Relaxed surfaces of BeHg2Te3 (Cc)

Miller indices refer to the conventional cell with roughly a = 7.6 Å, b = 13.2 Å, c = 7.6 Å, beta = 109.5°. A slab's termination, or an adsorbate's site, needn't be the most stable one. Unless it was free, the lattice is the bulk crystal's, which may come from another functional.

A (010) slab (4 Be, 8 Hg and 12 Te atoms), relaxed in r2SCAN with the first 8 atoms held:
24
Lattice="7.5826 0 0 2.423 7.2152 0 0 0 25.71" pbc="T T F"
Te 3.899 2.787 11.341
Hg 8.776 3.584 11.507
Hg 6.196 7.192 11.739
Te 8.902 6.395 11.905
Te 7.583 2.476 13.83
Hg 4.997 3.653 13.805
Be 7.551 0.028 13.938
Te 4.78 6.476 14.088
Te 8.87 6.094 6.95
Te 3.635 3.003 7.299
Hg 4.172 0.305 7.68
Be 1.439 3.883 7.845
Te 7.331 2.829 9.162
Be 4.943 3.644 9.279
Hg 9.928 7.163 9.353
Te 4.966 6.076 9.464
Te 8.554 6.441 15.816
Te 3.695 2.47 16.021
Be 3.73 0.006 16.052
Hg 8.65 3.598 16.266
Hg 0.311 0.296 17.685
Hg 5.347 3.825 17.748
Te 5.282 6.543 18.219
Te 7.693 2.825 18.799

A (010) slab (4 Be, 8 Hg and 12 Te atoms), relaxed in r2SCAN:
24
Lattice="7.5826 0 0 2.423 7.2152 0 0 0 25.8649" pbc="T T F"
Te 7.295 2.856 7.013
Te 5.072 6.09 7.137
Hg 0.316 0.256 7.855
Be 5.275 3.819 7.872
Te 3.801 2.752 9.376
Hg 8.672 3.564 9.356
Hg 6.096 7.113 9.553
Te 8.805 6.331 9.937
Te 7.509 2.42 11.744
Hg 4.926 3.605 11.875
Te 4.734 6.44 11.993
Be 9.908 7.186 11.962
Te 8.525 6.44 13.872
Be 6.117 7.186 13.903
Hg 8.717 3.605 13.989
Te 3.717 2.42 14.121
Te 5.014 6.331 15.928
Hg 9.888 7.113 16.312
Te 7.592 2.752 16.489
Hg 4.88 3.564 16.509
Hg 4.108 0.256 18.01
Be 1.484 3.819 17.993
Te 8.863 6.09 18.728
Te 3.504 2.856 18.851

A (101) slab (10 Be, 20 Hg and 30 Te atoms), relaxed in r2SCAN with the first 12 atoms held:
60
Lattice="12.3357 0 0 0 13.3506 0 0 0 23.579" pbc="T T F"
Te 10.74 0.873 11.565
Te 4.572 5.802 11.565
Hg 12.308 3.222 11.813
Hg 6.14 3.453 11.813
Be 6.158 7.698 11.763
Hg 0.022 7.831 11.764
Te 4.793 9.731 11.824
Te 10.961 10.295 11.824
Hg 6.19 12.195 11.764
Be 12.326 12.328 11.763
Te 4.523 1.131 12.014
Te 10.691 5.544 12.014
Te 4.645 0.85 7.086
Te 10.813 5.825 7.086
Te 10.844 9.603 7.106
Te 4.676 10.423 7.106
Te 10.423 1.111 7.355
Te 4.256 5.564 7.355
Hg 5.738 3.285 7.885
Hg 11.906 3.39 7.885
Be 12.02 7.692 7.928
Hg 5.609 7.936 7.854
Hg 11.776 12.09 7.854
Be 5.852 12.334 7.928
Te 1.57 7.619 9.398
Te 7.738 12.407 9.398
Be 9.241 1.038 9.487
Hg 3.221 1.114 9.489
Be 3.073 5.637 9.487
Hg 9.389 5.561 9.489
Hg 3.171 10.033 9.49
Hg 9.339 9.993 9.49
Te 7.919 3.111 9.604
Te 1.751 3.564 9.604
Te 7.607 7.771 9.797
Te 1.439 12.255 9.797
Te 7.674 7.568 13.727
Te 1.506 12.458 13.727
Be 3.053 1.023 14.008
Te 1.734 3.103 14.041
Te 7.902 3.572 14.041
Be 9.221 5.653 14.008
Hg 9.435 1.156 14.103
Hg 3.267 5.52 14.103
Hg 9.271 9.897 14.145
Hg 3.103 10.129 14.145
Te 1.475 7.795 14.212
Te 7.643 12.23 14.212
Be 11.87 7.8 15.561
Be 5.702 12.226 15.561
Hg 5.688 3.233 15.732
Hg 11.856 3.442 15.732
Hg 5.766 7.864 15.765
Hg 11.934 12.162 15.765
Te 4.374 0.806 16.065
Te 10.542 5.87 16.065
Te 10.835 9.718 16.503
Te 4.668 10.308 16.503
Te 10.645 1.114 16.648
Te 4.477 5.562 16.648

A (33-1) slab (10 Be, 20 Hg and 30 Te atoms), relaxed in r2SCAN with the first 12 atoms held:
60
Lattice="7.6839 0 0 0.183 21.5666 0 0 0 23.51" pbc="T T F"
Te 4.99 2.83 11.538
Te 7.682 20.463 11.588
Hg 2.27 3.598 11.73
Be 7.568 17.957 11.728
Hg 4.899 0.014 11.754
Hg 7.349 7.193 11.772
Te 4.593 13.617 11.817
Be 2.259 14.364 11.818
Te 2.112 16.873 11.826
Hg 4.789 10.799 11.868
Te 2.394 6.428 11.954
Te 7.515 10.023 11.972
Te 2.696 17.059 6.903
Te 5.309 13.082 7.114
Te 1.993 6.47 7.159
Te 7.321 9.632 7.33
Te 5.044 2.989 7.367
Te 7.814 20.926 7.363
Hg 2.994 14.448 7.779
Hg 0.365 18.201 7.846
Hg 5.107 0.281 8.004
Hg 2.489 3.859 7.97
Be 7.649 7.353 8.027
Be 5.372 10.853 7.971
Te 6.23 6.066 9.438
Hg 3.556 7.097 9.426
Te 3.746 9.922 9.393
Be 6.147 3.56 9.465
Hg 1.031 10.795 9.477
Hg 6.137 14.347 9.506
Hg 3.499 17.845 9.504
Be 1.039 21.543 9.536
Te 0.702 2.486 9.63
Te 3.363 20.718 9.62
Te 6.297 17.18 9.75
Te 1.202 13.592 9.752
Te 1.132 13.288 13.747
Te 6.338 17.185 13.723
Te 5.826 6.496 14.038
Te 3.3 9.69 14.021
Be 1.047 10.777 13.998
Hg 0.799 0.016 14.063
Te 0.96 2.848 14.129
Hg 5.916 3.7 14.121
Be 3.474 7.179 14.052
Hg 6.163 14.343 14.125
Hg 3.602 17.871 14.108
Te 3.715 20.757 14.108
Be 2.612 3.796 15.51
Be 4.929 0.369 15.597
Hg 0.243 7.506 15.627
Hg 5.153 11.004 15.616
Hg 2.593 14.639 15.674
Hg 7.765 18.497 15.738
Te 2.587 6.133 16.088
Te 7.761 10.21 16.161
Te 4.531 2.623 16.312
Te 7.181 21.101 16.443
Te 5.022 13.61 16.575
Te 2.408 17.249 16.587

A (22-1) slab (8 Be, 16 Hg and 24 Te atoms), relaxed in r2SCAN with the first 18 atoms held:
48
Lattice="7.6839 0 0 1.3785 14.5781 0 0 0 26.8241" pbc="T T F"
Te 4.968 14.467 11.136
Te 7.564 10.847 11.268
Hg 4.844 11.635 11.342
Te 2.389 6.967 11.913
Hg 7.473 8.097 11.907
Be 2.275 4.51 12.431
Te 4.503 3.453 12.691
Be 4.65 0.972 13.062
Te 6.984 0.234 13.174
Hg 8.559 12.034 13.651
Te 3.601 11.282 13.871
Hg 3.434 8.455 14.101
Te 6.164 7.726 14.396
Te 1.076 4.106 14.529
Hg 6.04 4.894 14.602
Te 3.585 0.226 15.173
Hg 0.984 1.356 15.168
Be 4.849 12.348 15.691
Te 7.692 10.353 7.044
Te 2.553 6.771 7.647
Te 5.068 2.98 7.747
Hg 5.237 10.432 7.974
Hg 7.717 7.681 8.176
Te 1.318 13.721 8.484
Hg 2.71 4.122 8.595
Hg 5.277 0.533 9.021
Be 8.6 11.418 9.104
Te 3.125 10.191 9.562
Be 3.388 7.659 9.755
Te 5.745 6.916 9.926
Hg 5.882 4.001 10.273
Te 0.996 3.405 10.615
Hg 0.788 0.497 10.782
Te 7.122 11.287 15.95
Be 7.255 8.789 16.344
Te 1.897 8.04 16.404
Hg 2.118 5.281 17.039
Te 4.75 4.347 17.054
Hg 1.385 12.827 17.355
Te 7.161 0.98 17.577
Hg 4.282 1.43 17.737
Hg 3.98 9.333 17.769
Te 3.945 12.088 17.958
Be 6.324 5.656 18.226
Te 6.318 8.049 18.473
Be 0.985 2.28 18.949
Te 0.538 4.633 19.235
Te 2.834 1.336 19.98
